Relaxed structures: Fm-3m ErSb(100) on I-42m Zr3GeO8(001)

5 cells of ErSb(100) on 4 of Zr3GeO8(001), with [031] along [100]; the film is strained by +3.5% and +3.5% in the plane and −0.8% along its normal. The learned potential PET-MAD placed the film on the substrate, for up to three pairs of terminations. DFT then relaxed up to 6 Å on each side of the interface, with the rest of the substrate held and the rest of the film rigid, and the same atoms of each slab alone.

The strained slab of Fm-3m ErSb(100) alone (20 Er and 20 Sb atoms), relaxed in r2SCAN+rVV10:
40
Lattice="10.0177 0 0 0 10.0177 0 0 0 23.04" pbc="T T F"
Sb 5.568 1.687 6.876
Sb 9.575 3.691 6.876
Sb 3.565 5.694 6.876
Sb 7.572 7.698 6.876
Sb 1.561 9.701 6.876
Er 8.573 0.685 7.114
Er 2.562 2.689 7.114
Er 6.569 4.692 7.114
Er 0.558 6.696 7.114
Er 4.566 8.7 7.114
Er 5.568 1.686 9.972
Er 9.575 3.689 9.972
Er 3.564 5.693 9.972
Er 7.571 7.696 9.972
Er 1.56 9.7 9.972
Sb 8.573 0.684 10.063
Sb 2.562 2.688 10.063
Sb 6.569 4.691 10.063
Sb 0.559 6.695 10.063
Sb 4.566 8.698 10.063
Sb 5.566 1.684 13.023
Sb 9.573 3.688 13.023
Sb 3.562 5.691 13.023
Sb 7.569 7.695 13.023
Sb 1.559 9.698 13.023
Er 8.573 0.682 13.094
Er 2.562 2.685 13.094
Er 6.569 4.689 13.094
Er 0.559 6.692 13.094
Er 4.566 8.696 13.094
Er 5.562 1.683 15.998
Er 9.569 3.687 15.998
Er 3.559 5.691 15.998
Er 7.566 7.694 15.998
Er 1.555 9.698 15.998
Sb 8.57 0.681 16.226
Sb 2.56 2.685 16.226
Sb 6.567 4.689 16.226
Sb 0.556 6.692 16.226
Sb 4.563 8.696 16.226

The interface (20 Er, 16 Ge, 128 O, 20 Sb and 48 Zr atoms), relaxed in r2SCAN+rVV10:
232
Lattice="10.0177 0 0 0 10.0177 0 0 0 44.8" pbc="T T F"
O 1.334 1.342 6.564
O 6.343 1.342 6.564
O 3.663 3.671 6.563
O 8.671 3.671 6.563
O 1.334 6.351 6.564
O 6.343 6.351 6.564
O 3.663 8.68 6.563
O 8.671 8.68 6.563
Ge 2.499 2.505 7.269
Ge 7.508 2.505 7.269
Ge 2.499 7.514 7.269
Ge 7.508 7.514 7.269
Zr 5.003 0.002 7.5
Zr 10.012 0.002 7.5
Zr 5.003 5.011 7.5
Zr 10.012 5.011 7.5
O 3.58 1.425 8.231
O 8.589 1.425 8.231
O 1.418 3.585 8.232
O 6.427 3.585 8.232
O 3.58 6.434 8.231
O 8.589 6.434 8.231
O 1.418 8.594 8.232
O 6.427 8.594 8.232
O 0.961 0.966 9.166
O 5.97 0.966 9.166
O 4.038 4.044 9.165
O 9.047 4.044 9.165
O 0.961 5.975 9.166
O 5.97 5.975 9.166
O 4.038 9.053 9.165
O 9.047 9.053 9.165
Zr 2.501 0.003 10.056
Zr 7.51 0.003 10.056
Zr 5.007 2.507 10.055
Zr 10.016 2.507 10.055
Zr 2.501 5.012 10.056
Zr 7.51 5.012 10.056
Zr 5.007 7.516 10.055
Zr 10.016 7.516 10.055
O 3.478 1.532 10.986
O 8.487 1.532 10.986
O 1.53 3.48 10.985
O 6.539 3.48 10.985
O 3.478 6.541 10.986
O 8.487 6.541 10.986
O 1.53 8.489 10.985
O 6.539 8.489 10.985
O 1.069 1.069 11.748
O 6.078 1.069 11.748
O 3.94 3.94 11.748
O 8.949 3.94 11.748
O 1.069 6.078 11.748
O 6.078 6.078 11.748
O 3.94 8.949 11.748
O 8.949 8.949 11.748
Ge 0 0 12.685
Ge 5.009 0 12.685
Zr 2.504 2.504 12.685
Zr 7.513 2.504 12.685
Ge 0 5.009 12.685
Ge 5.009 5.009 12.685
Zr 2.504 7.513 12.685
Zr 7.513 7.513 12.685
O 3.94 1.069 13.622
O 8.949 1.069 13.622
O 1.069 3.94 13.622
O 6.078 3.94 13.622
O 3.94 6.078 13.622
O 8.949 6.078 13.622
O 1.069 8.949 13.622
O 6.078 8.949 13.622
O 1.519 1.519 14.347
O 6.528 1.519 14.347
O 3.49 3.49 14.347
O 8.499 3.49 14.347
O 1.519 6.528 14.347
O 6.528 6.528 14.347
O 3.49 8.499 14.347
O 8.499 8.499 14.347
Zr 2.504 0 15.299
Zr 7.513 0 15.299
Zr 0 2.504 15.299
Zr 5.009 2.504 15.299
Zr 2.504 5.009 15.299
Zr 7.513 5.009 15.299
Zr 0 7.513 15.299
Zr 5.009 7.513 15.299
O 4.023 0.986 16.25
O 9.032 0.986 16.25
O 0.986 4.023 16.25
O 5.994 4.023 16.25
O 4.023 5.994 16.25
O 9.032 5.994 16.25
O 0.986 9.032 16.25
O 5.994 9.032 16.25
O 1.435 1.435 16.975
O 6.444 1.435 16.975
O 3.573 3.573 16.975
O 8.582 3.573 16.975
O 1.435 6.444 16.975
O 6.444 6.444 16.975
O 3.573 8.582 16.975
O 8.582 8.582 16.975
Zr 0 0 17.912
Zr 5.009 0 17.912
Ge 2.504 2.504 17.912
Ge 7.513 2.504 17.912
Zr 0 5.009 17.912
Zr 5.009 5.009 17.912
Ge 2.504 7.513 17.912
Ge 7.513 7.513 17.912
O 3.573 1.435 18.849
O 8.582 1.435 18.849
O 1.435 3.573 18.849
O 6.444 3.573 18.849
O 3.573 6.444 18.849
O 8.582 6.444 18.849
O 1.435 8.582 18.849
O 6.444 8.582 18.849
O 0.986 0.986 19.574
O 5.994 0.986 19.574
O 4.023 4.023 19.574
O 9.032 4.023 19.574
O 0.986 5.994 19.574
O 5.994 5.994 19.574
O 4.023 9.032 19.574
O 9.032 9.032 19.574
Zr 2.504 0 20.526
Zr 7.513 0 20.526
Zr 0 2.504 20.526
Zr 5.009 2.504 20.526
Zr 2.504 5.009 20.526
Zr 7.513 5.009 20.526
Zr 0 7.513 20.526
Zr 5.009 7.513 20.526
O 3.53 1.468 21.516
O 8.528 1.498 21.467
O 1.57 3.458 21.491
O 6.543 3.49 21.453
O 3.509 6.495 21.488
O 8.499 6.519 21.453
O 1.545 8.461 21.481
O 6.522 8.513 21.458
O 6.103 1.082 22.184
O 9.008 3.888 22.183
O 6.044 6.136 22.153
O 8.972 8.922 22.163
O 1.133 1.039 22.279
O 4.008 3.847 22.293
O 1.123 6.027 22.251
O 3.931 8.909 22.258
Ge 4.984 0.052 23.088
Zr 7.542 2.562 23.137
Ge 0.092 4.88 23.132
Ge 5.077 5 23.108
Zr 7.476 7.505 23.089
Ge 0 9.992 23.109
Zr 2.571 7.444 23.183
Zr 2.559 2.459 23.272
O 6.381 4.186 23.937
O 8.955 5.978 23.948
O 8.933 1.054 24.012
O 3.969 5.993 24.047
O 6.045 8.959 23.987
O 3.946 1.03 24.123
O 1.092 3.784 24.096
O 1.038 8.866 24.064
O 6.53 1.728 24.726
O 8.466 8.537 24.684
O 1.646 6.355 24.877
O 6.6 6.685 24.878
O 8.626 3.531 24.957
O 1.416 1.399 25.054
O 3.617 3.359 25.05
O 3.402 8.379 25.064
Zr 9.911 7.284 25.354
Zr 7.597 0.172 25.508
Zr 7.398 4.931 25.734
Zr 5.228 7.894 25.803
Zr 2.962 5.139 25.869
Zr 4.898 1.996 26.005
Zr 0.116 2.653 25.989
Zr 2.017 9.721 25.969
O 5.772 9.961 26.285
O 6.028 3.791 26.58
O 4.691 6.067 26.618
O 8.836 6.357 26.677
O 8.573 1.344 26.764
O 1.527 3.897 26.781
O 0.564 8.465 26.79
O 3.499 0.565 26.885
Er 5.528 5.357 28.551
Er 9.602 7.387 28.557
Sb 6.679 8.36 28.634
Sb 2.611 6.67 28.733
Sb 0.886 0.758 28.791
Er 7.878 1.43 28.846
Sb 8.633 4.326 28.766
Er 1.683 3.731 28.948
Er 3.818 9.767 28.91
Sb 4.733 2.545 28.965
Er 0.713 0.48 31.808
Er 8.683 4.479 31.812
Sb 5.693 5.484 31.801
Er 2.697 6.511 31.814
Sb 9.7 7.493 31.775
Er 6.727 8.422 31.796
Sb 7.719 1.422 31.885
Er 4.726 2.506 31.908
Sb 1.697 3.526 31.939
Sb 3.722 9.491 31.904
Sb 0.694 0.472 34.847
Sb 4.701 2.476 34.847
Sb 8.708 4.479 34.847
Sb 2.698 6.483 34.847
Sb 6.705 8.486 34.847
Er 7.708 1.474 34.918
Er 1.698 3.477 34.918
Er 5.705 5.481 34.918
Er 9.712 7.484 34.918
Er 3.701 9.488 34.918
Er 0.69 0.472 37.823
Er 4.697 2.475 37.823
Er 8.704 4.479 37.823
Er 2.694 6.482 37.823
Er 6.701 8.486 37.823
Sb 7.706 1.473 38.05
Sb 1.695 3.477 38.05
Sb 5.702 5.48 38.05
Sb 9.709 7.484 38.05
Sb 3.699 9.488 38.05
